Relaxed structures: I41/amd Sn(101) on Pm-3m LaB6(111)

6 cells of Sn(101) on 4 of LaB6(111), with [010] along [10-1]; the film is strained by +1.9% and +0.5% in the plane and −1.0% along its normal. The learned potential PET-MAD placed the film on the substrate, for up to three pairs of terminations. DFT then relaxed up to 6 Å on each side of the interface, with the rest of the substrate held and the rest of the film rigid, and the same atoms of each slab alone.

The interface (B120La20Sn60), relaxed in r2SCAN+rVV10:
200
Lattice="5.8659 0 0 0 20.3201 0 0 0 38.4" pbc="T T F"
B 0.809 0.465 7.258
B 5.06 0.463 7.263
B 2.936 4.149 7.26
B 2.127 5.543 7.263
B 3.742 5.545 7.258
B 0.003 9.229 7.26
B 0.809 10.625 7.258
B 5.06 10.623 7.263
B 2.936 14.309 7.26
B 2.127 15.703 7.263
B 3.742 15.705 7.258
B 0.003 19.389 7.26
La 5.859 3.385 7.668
La 2.926 8.465 7.668
La 5.859 13.545 7.668
La 2.926 18.625 7.668
B 2.072 1.197 7.989
B 3.797 1.196 7.99
B 2.934 2.686 7.985
B 0.864 6.276 7.99
B 5.005 6.277 7.989
B 0.001 7.766 7.985
B 2.072 11.357 7.989
B 3.797 11.356 7.99
B 2.934 12.846 7.985
B 0.864 16.436 7.99
B 5.005 16.437 7.989
B 0.001 17.926 7.985
B 2.933 0.692 9.472
B 2.064 2.196 9.469
B 3.801 2.195 9.47
B 0 5.772 9.472
B 0.868 7.275 9.47
B 4.997 7.276 9.469
B 2.933 10.852 9.472
B 2.064 12.356 9.469
B 3.801 12.355 9.47
B 0 15.932 9.472
B 0.868 17.435 9.47
B 4.997 17.436 9.469
La 2.936 5.074 10.026
La 0.003 10.154 10.026
La 2.936 15.234 10.026
La 0.003 20.314 10.026
B 0.879 2.88 10.445
B 4.985 2.88 10.446
B 5.864 4.404 10.447
B 2.052 7.96 10.446
B 3.812 7.96 10.445
B 2.931 9.484 10.447
B 0.879 13.04 10.445
B 4.985 13.04 10.446
B 5.864 14.564 10.447
B 2.052 18.12 10.446
B 3.812 18.12 10.445
B 2.931 19.644 10.447
B 0 2.37 11.89
B 0.881 3.895 11.89
B 4.985 3.895 11.89
B 2.933 7.45 11.89
B 2.052 8.975 11.89
B 3.814 8.975 11.89
B 0 12.53 11.89
B 0.881 14.055 11.89
B 4.985 14.055 11.89
B 2.933 17.61 11.89
B 2.052 19.135 11.89
B 3.814 19.135 11.89
La 2.933 1.693 12.369
La 0 6.773 12.369
La 2.933 11.853 12.369
La 0 16.933 12.369
B 0.002 1.016 12.862
B 2.051 4.575 12.857
B 3.811 4.571 12.856
B 2.931 6.096 12.857
B 0.878 9.651 12.861
B 4.984 9.652 12.861
B 5.864 11.177 12.862
B 2.055 14.731 12.855
B 3.814 14.735 12.857
B 2.935 16.256 12.857
B 0.882 19.812 12.862
B 4.987 19.811 12.861
B 0.885 0.506 14.298
B 4.986 0.506 14.296
B 2.931 4.062 14.29
B 2.054 5.587 14.299
B 3.816 5.585 14.288
B 0 9.137 14.297
B 0.879 10.666 14.296
B 4.981 10.666 14.298
B 2.935 14.222 14.29
B 2.05 15.744 14.289
B 3.812 15.746 14.299
B 0 19.297 14.297
La 5.864 3.381 14.783
La 2.928 8.46 14.758
La 0.003 13.541 14.784
La 2.939 18.619 14.758
B 2.056 1.192 15.269
B 3.817 1.191 15.263
B 2.936 2.712 15.256
B 0.883 6.263 15.274
B 4.99 6.252 15.258
B 5.864 7.777 15.259
B 2.048 11.351 15.263
B 3.81 11.352 15.268
B 2.929 12.872 15.256
B 0.876 16.412 15.26
B 4.983 16.422 15.274
B 0.001 17.936 15.26
B 2.947 0.694 16.715
B 2.068 2.205 16.723
B 3.821 2.22 16.703
B 5.851 5.751 16.723
B 0.858 7.269 16.731
B 4.973 7.276 16.697
B 2.919 10.855 16.715
B 2.045 12.38 16.703
B 3.799 12.365 16.722
B 0.014 15.911 16.725
B 0.892 17.436 16.698
B 5.008 17.428 16.732
La 2.96 5.077 17.117
La 5.848 10.152 17.136
La 2.906 15.236 17.119
La 0.018 20.314 17.137
B 0.827 2.904 17.55
B 2.894 9.418 17.499
B 2.972 19.578 17.5
B 5.026 2.88 17.646
B 0.007 4.348 17.615
B 2.065 7.994 17.601
B 3.747 7.984 17.557
B 0.841 13.04 17.647
B 5.039 13.064 17.552
B 5.859 14.508 17.617
B 2.118 18.144 17.558
B 3.801 18.154 17.602
Sn 4.45 1.726 19.792
Sn 1.417 11.887 19.793
Sn 1.152 4.761 19.92
Sn 4.369 8.293 19.869
Sn 4.703 14.908 19.927
Sn 1.496 18.447 19.871
Sn 1.467 8.837 20.06
Sn 4.398 18.996 20.059
Sn 1.529 1.873 20.378
Sn 4.337 12.016 20.36
Sn 4.157 5.372 20.47
Sn 1.699 15.525 20.463
Sn 1.397 6.684 22.416
Sn 4.465 16.845 22.417
Sn 4.387 3.145 22.513
Sn 1.479 13.306 22.515
Sn 4.426 9.985 22.555
Sn 1.438 20.14 22.557
Sn 4.37 0.124 23.028
Sn 1.494 10.285 23.028
Sn 1.46 3.607 23.069
Sn 4.353 6.976 23.108
Sn 4.406 13.771 23.074
Sn 1.511 17.131 23.105
Sn 1.466 1.398 25.203
Sn 4.399 4.785 25.203
Sn 1.466 8.172 25.203
Sn 4.399 11.558 25.203
Sn 1.466 14.945 25.203
Sn 4.399 18.332 25.203
Sn 4.397 1.808 25.892
Sn 1.465 5.194 25.892
Sn 4.397 8.581 25.892
Sn 1.465 11.968 25.892
Sn 4.397 15.354 25.892
Sn 1.465 18.741 25.892
Sn 1.465 2.998 28.083
Sn 4.398 6.385 28.083
Sn 1.465 9.771 28.083
Sn 4.398 13.158 28.083
Sn 1.465 16.545 28.083
Sn 4.398 19.932 28.083
Sn 4.397 3.368 28.603
Sn 1.465 6.755 28.603
Sn 4.397 10.142 28.603
Sn 1.465 13.528 28.603
Sn 4.397 16.915 28.603
Sn 1.465 20.302 28.603
Sn 4.406 1.174 30.745
Sn 1.473 4.561 30.745
Sn 4.406 7.948 30.745
Sn 1.473 11.334 30.745
Sn 4.406 14.721 30.745
Sn 1.473 18.108 30.745
Sn 1.47 1.638 31.176
Sn 4.403 5.024 31.176
Sn 1.47 8.411 31.176
Sn 4.403 11.798 31.176
Sn 1.47 15.184 31.176
Sn 4.403 18.571 31.176

The strained slab of I41/amd Sn(101) alone (Sn60), relaxed in r2SCAN+rVV10:
60
Lattice="5.8659 0 0 0 20.3201 0 0 0 25.6" pbc="T T F"
Sn 4.397 1.548 7.251
Sn 1.464 4.935 7.251
Sn 4.396 8.321 7.252
Sn 1.464 11.707 7.252
Sn 4.398 15.094 7.251
Sn 1.466 18.481 7.251
Sn 1.464 2.021 7.577
Sn 4.397 5.407 7.577
Sn 1.463 8.793 7.577
Sn 4.397 12.181 7.577
Sn 1.466 15.568 7.577
Sn 4.399 18.954 7.577
Sn 4.397 3.329 9.741
Sn 1.464 6.716 9.741
Sn 4.397 10.102 9.741
Sn 1.465 13.489 9.741
Sn 4.399 16.875 9.741
Sn 1.465 20.262 9.741
Sn 4.398 0.26 10.255
Sn 1.464 3.647 10.254
Sn 4.396 7.033 10.255
Sn 1.464 10.42 10.254
Sn 4.398 13.807 10.254
Sn 1.466 17.194 10.255
Sn 1.468 1.467 12.449
Sn 4.4 4.854 12.449
Sn 1.468 8.241 12.449
Sn 4.4 11.627 12.449
Sn 1.468 15.014 12.449
Sn 4.4 18.401 12.449
Sn 4.399 1.877 13.138
Sn 1.466 5.263 13.138
Sn 4.399 8.65 13.138
Sn 1.466 12.037 13.138
Sn 4.399 15.423 13.138
Sn 1.466 18.81 13.138
Sn 1.466 3.067 15.329
Sn 4.399 6.454 15.329
Sn 1.466 9.841 15.329
Sn 4.399 13.227 15.329
Sn 1.466 16.614 15.329
Sn 4.399 20.001 15.329
Sn 1.466 0.051 15.85
Sn 4.399 3.437 15.85
Sn 1.466 6.824 15.85
Sn 4.399 10.211 15.85
Sn 1.466 13.598 15.85
Sn 4.399 16.984 15.85
Sn 4.407 1.243 17.991
Sn 1.474 4.63 17.991
Sn 4.407 8.017 17.991
Sn 1.474 11.403 17.991
Sn 4.407 14.79 17.991
Sn 1.474 18.177 17.991
Sn 1.471 1.707 18.422
Sn 4.404 5.093 18.422
Sn 1.471 8.48 18.422
Sn 4.404 11.867 18.422
Sn 1.471 15.253 18.422
Sn 4.404 18.64 18.422
